Relaxed structures: Fd-3m ZnGa2O4(111) on I41/a SrAu2O4(100)

2 cells of ZnGa2O4(111) on 1 of SrAu2O4(100), with [1-10] along [010]; the film is strained by +4.9% and +0.1% in the plane and −1.5% along its normal. The learned potential PET-MAD placed the film on the substrate, for up to three pairs of terminations. DFT then relaxed up to 6 Å on each side of the interface, with the rest of the substrate held and the rest of the film rigid, and the same atoms of each slab alone.

The interface (24 Au, 32 Ga, 112 O, 12 Sr and 16 Zn atoms), relaxed in r2SCAN+rVV10:
196
Lattice="6.1756 0 0 0 10.201 0 0 0 51.2" pbc="T T F"
O 0.914 8 6.533
Au 6.035 6.366 6.77
O 5.31 4.56 6.978
O 4.328 7.287 7.184
O 1.248 0.521 7.522
Sr 6.114 2.442 8.141
Sr 3.256 5.217 8.227
Au 1.55 8.918 8.18
Au 4.583 8.946 8.22
O 4.748 0.519 9.104
O 1.825 7.109 9.088
O 3.986 3.057 9.495
O 0.998 4.581 9.476
Au 3.018 1.291 9.699
Au 0.085 6.352 9.724
O 2.163 9.704 9.941
O 5.341 8.123 9.971
O 1.278 2.072 10.326
O 4.486 5.605 10.351
Sr 0 0.019 11.242
Au 1.546 3.822 11.25
Au 4.639 3.819 11.25
Sr 3.086 7.666 11.267
O 4.836 2.052 12.178
O 1.748 5.599 12.178
O 0.922 8.149 12.596
O 4.01 9.703 12.596
Au 3.088 1.275 12.8
Au 0 6.376 12.8
O 2.166 3.049 13.004
O 5.253 4.602 13.004
O 1.34 0.498 13.422
O 4.428 7.152 13.422
Sr 0 2.55 14.344
Sr 3.088 5.101 14.344
Au 1.544 8.926 14.344
Au 4.632 8.926 14.344
O 4.836 0.498 15.266
O 1.748 7.152 15.266
O 4.01 3.049 15.684
O 0.922 4.602 15.684
Au 3.088 1.275 15.888
Au 0 6.376 15.888
O 5.253 8.149 16.092
O 2.166 9.703 16.092
O 1.34 2.052 16.51
O 4.428 5.599 16.51
Sr 0 0 17.432
Au 1.544 3.825 17.432
Au 4.632 3.825 17.432
Sr 3.088 7.651 17.432
O 4.836 2.052 18.354
O 1.748 5.599 18.354
O 0.922 8.149 18.772
O 4.01 9.703 18.772
Au 3.088 1.275 18.976
Au 0 6.376 18.976
O 2.166 3.049 19.18
O 5.253 4.602 19.18
O 1.326 0.507 19.555
O 4.437 7.147 19.594
Sr 3.083 5.158 20.475
Au 4.604 8.928 20.523
Au 1.5 8.968 20.516
Sr 0.029 2.46 20.571
O 4.713 0.502 21.374
O 1.726 7.208 21.453
O 3.939 3.053 21.683
O 0.891 4.645 21.85
Au 3.009 1.302 22.04
Au 6.172 6.419 22.083
O 2.051 9.786 22.249
O 5.225 8.161 22.287
O 1.368 2.189 22.809
O 4.498 5.601 22.762
Au 4.712 3.722 23.401
Sr 3.083 7.862 23.455
Au 1.684 4.018 23.557
O 4.721 1.852 24.097
O 2.001 5.82 24.469
O 3.304 9.772 25.108
O 2.77 3.519 25.174
Sr 5.889 0.06 25.356
Au 3.183 1.58 25.398
Ga 2.603 5.223 26.112
Zn 2.818 8.799 26.83
Zn 5.768 3.603 27.159
O 2.745 6.818 27.198
O 5.796 1.737 27.315
O 1.298 4.492 27.319
O 4.069 4.51 27.259
O 1.089 9.522 27.316
O 2.624 1.765 27.376
O 5.824 6.922 27.433
O 4.484 9.535 27.44
Ga 1.145 0.933 28.387
Ga 4.334 0.927 28.449
Ga 1.142 6.142 28.419
Ga 4.292 6.159 28.378
Ga 5.867 8.622 28.372
Ga 2.703 3.545 28.464
O 2.717 5.272 29.405
O 5.87 0.161 29.48
O 2.745 0.278 29.537
O 1.354 2.599 29.535
O 4.096 2.6 29.503
O 5.803 5.33 29.523
O 1.036 7.694 29.586
O 4.43 7.68 29.59
Zn 5.815 3.47 30.178
Zn 2.744 8.591 30.156
Ga 2.715 1.768 30.781
Ga 5.802 6.885 30.779
Zn 5.819 0.09 31.428
Zn 2.725 5.213 31.392
O 1.344 0.982 32.016
O 4.107 0.986 32.014
O 2.729 3.307 32.032
O 1.02 6.087 32.014
O 4.432 6.083 32.016
O 5.817 8.408 32.032
O 5.817 3.44 32.117
O 2.73 8.541 32.117
Ga 2.728 0.056 33.145
Ga 1.182 2.606 33.145
Ga 4.269 2.609 33.146
Ga 5.816 5.157 33.145
Ga 1.181 7.709 33.146
Ga 4.27 7.707 33.145
O 2.725 1.774 34.173
O 5.813 6.874 34.173
O 5.812 1.906 34.257
O 1.022 4.232 34.274
O 4.436 4.23 34.276
O 2.724 7.007 34.257
O 1.348 9.33 34.276
O 4.11 9.333 34.274
Zn 5.816 0.025 34.881
Zn 2.728 5.126 34.881
Ga 5.815 3.457 35.511
Ga 2.727 8.557 35.511
Zn 2.727 1.788 36.14
Zn 5.815 6.888 36.14
O 1.02 2.686 36.746
O 4.432 2.682 36.748
O 1.344 7.783 36.748
O 4.107 7.787 36.746
O 5.817 0.04 36.849
O 5.817 5.008 36.765
O 2.73 5.14 36.849
O 2.729 10.108 36.765
Ga 5.816 1.757 37.877
Ga 1.181 4.309 37.878
Ga 4.27 4.306 37.877
Ga 2.728 6.857 37.877
Ga 1.182 9.407 37.877
Ga 4.269 9.409 37.878
O 5.813 3.474 38.905
O 2.725 8.575 38.905
O 1.022 0.832 39.007
O 4.436 0.829 39.008
O 2.724 3.606 38.99
O 1.348 5.93 39.008
O 4.11 5.933 39.007
O 5.812 8.707 38.99
Zn 5.816 6.817 39.625
Zn 2.728 1.719 39.687
Ga 5.816 0.081 40.242
Ga 2.728 5.077 40.251
Zn 2.729 8.583 40.84
Zn 5.816 3.374 40.857
O 1.312 4.333 41.432
O 4.144 4.334 41.43
O 1.032 9.388 41.418
O 4.425 9.387 41.42
O 5.815 1.527 41.51
O 2.728 6.698 41.533
O 2.728 1.675 41.624
O 5.815 6.779 41.752
Ga 5.816 8.579 42.459
Ga 1.27 5.836 42.592
Ga 4.186 5.838 42.59
Ga 1.2 0.811 42.739
Ga 4.255 0.811 42.739
Ga 2.728 3.28 42.812
O 2.727 0.001 43.605
O 2.729 5.057 43.577
O 5.816 10.078 43.574
O 1.295 2.441 43.72
O 4.16 2.442 43.722
Zn 5.817 3.158 43.949
O 5.82 5.126 43.855
O 1.113 7.445 43.951
O 4.343 7.446 43.956
Zn 2.728 8.454 44.008
Ga 5.816 6.73 44.662

The strained slab of Fd-3m ZnGa2O4(111) alone (32 Ga, 64 O and 16 Zn atoms), relaxed in r2SCAN+rVV10:
112
Lattice="6.1756 0 0 0 10.201 0 0 0 32" pbc="T T F"
Ga 2.708 5.264 6.852
Zn 5.796 3.541 7.497
O 4.184 4.549 7.545
O 1.231 4.551 7.542
Zn 2.708 8.832 7.592
O 2.71 6.868 7.661
O 1.054 9.555 7.798
O 4.363 9.555 7.799
O 5.796 1.794 7.906
O 2.708 1.92 7.932
O 5.795 6.941 7.928
Ga 5.796 8.714 8.711
Ga 1.147 0.987 8.779
Ga 4.27 0.986 8.779
Ga 1.076 6.155 8.921
Ga 4.34 6.156 8.921
Ga 2.709 3.411 9.063
O 2.707 5.212 9.761
O 5.796 0.121 9.891
O 2.708 0.265 10.003
O 5.796 5.294 9.974
O 1.316 2.602 10.092
O 4.102 2.601 10.092
O 1.033 7.661 10.077
O 4.383 7.66 10.079
Zn 5.796 3.413 10.676
Zn 2.708 8.618 10.657
Ga 2.708 1.711 11.276
Ga 5.796 6.918 11.266
Zn 5.795 0.08 11.832
Zn 2.707 5.18 11.895
O 1.325 0.964 12.505
O 4.089 0.968 12.502
O 2.711 3.289 12.521
O 1.001 6.069 12.502
O 4.413 6.065 12.505
O 5.799 8.39 12.521
O 5.799 3.422 12.605
O 2.711 8.523 12.605
Ga 2.71 0.038 13.633
Ga 1.164 2.588 13.633
Ga 4.251 2.591 13.634
Ga 5.797 5.139 13.633
Ga 1.163 7.691 13.634
Ga 4.252 7.689 13.633
O 2.707 1.756 14.661
O 5.794 1.888 14.746
O 5.795 6.856 14.661
O 2.706 6.989 14.746
O 1.003 4.215 14.762
O 4.418 4.212 14.764
O 1.33 9.312 14.764
O 4.091 9.315 14.762
Zn 5.797 0.007 15.369
Zn 2.709 5.108 15.369
Ga 5.796 3.439 16
Ga 2.708 8.54 16
Zn 2.708 1.77 16.628
Zn 5.796 6.871 16.628
O 1.001 2.668 17.235
O 4.413 2.664 17.237
O 1.325 7.765 17.237
O 4.089 7.769 17.235
O 5.799 0.022 17.338
O 5.799 4.99 17.253
O 2.711 5.122 17.338
O 2.711 10.09 17.253
Ga 5.797 1.739 18.366
Ga 1.163 4.291 18.367
Ga 4.252 4.288 18.366
Ga 2.71 6.839 18.366
Ga 1.164 9.389 18.366
Ga 4.251 9.391 18.367
O 5.795 3.456 19.393
O 2.707 8.557 19.393
O 1.003 0.814 19.495
O 4.418 0.811 19.497
O 2.706 3.589 19.478
O 1.33 5.912 19.497
O 4.091 5.915 19.495
O 5.794 8.689 19.478
Zn 5.797 6.799 20.113
Zn 2.709 1.701 20.176
Ga 5.797 0.063 20.731
Ga 2.709 5.06 20.74
Zn 5.797 3.356 21.346
Zn 2.71 8.565 21.329
O 1.293 4.315 21.92
O 4.126 4.316 21.919
O 1.013 9.37 21.907
O 4.406 9.369 21.909
O 5.796 1.509 21.998
O 2.709 6.68 22.022
O 2.71 1.657 22.112
O 5.796 6.761 22.241
Ga 5.797 8.561 22.948
Ga 1.251 5.819 23.08
Ga 4.167 5.82 23.078
Ga 1.181 0.793 23.227
Ga 4.236 0.794 23.227
Ga 2.709 3.262 23.3
O 2.71 5.039 24.066
O 5.797 10.06 24.062
O 2.709 10.184 24.093
O 1.277 2.423 24.209
O 4.142 2.424 24.211
O 5.801 5.108 24.343
Zn 5.799 3.14 24.437
O 1.095 7.427 24.439
O 4.324 7.428 24.444
Zn 2.709 8.436 24.497
Ga 5.797 6.712 25.151
